Relaxed structures: WTe2 on GaGeTe

In the stack, the two sheets are strained by up to about 3% to share a cell.

The stack (Ga6Ge6Te14W4), relaxed in r2SCAN+rVV10:
30
Lattice="7.0487 0 0 3.5244 6.1044 0 0 0 29.6832" pbc="T T F"
Te 2.35 0 7.003
Te 5.874 2.035 7.003
Te 2.35 4.07 7.003
Ga 4.698 0 8.257
Ga 1.175 2.036 8.257
Ga 4.7 4.069 8.257
Ge 4.7 0 10.688
Ge 1.175 2.034 10.688
Ge 4.699 4.07 10.688
Ge 0 0 11.483
Ge 3.525 2.035 11.483
Ge 7.049 4.07 11.482
Ga 0 0 13.912
Ga 3.524 2.035 13.912
Ga 7.049 4.069 13.914
Te 2.351 0.004 15.166
Te 5.871 2.035 15.171
Te 2.35 4.065 15.17
Te 3.833 2.205 19.074
Te 7.362 2.206 19.077
Te 5.595 5.253 19.082
Te 9.12 5.26 19.079
W 0.31 0.17 20.885
W 3.834 0.17 20.885
W 2.073 3.223 20.884
W 5.597 3.221 20.885
Te 3.834 2.205 22.69
Te 7.359 2.205 22.69
Te 5.597 5.257 22.69
Te 9.121 5.257 22.69
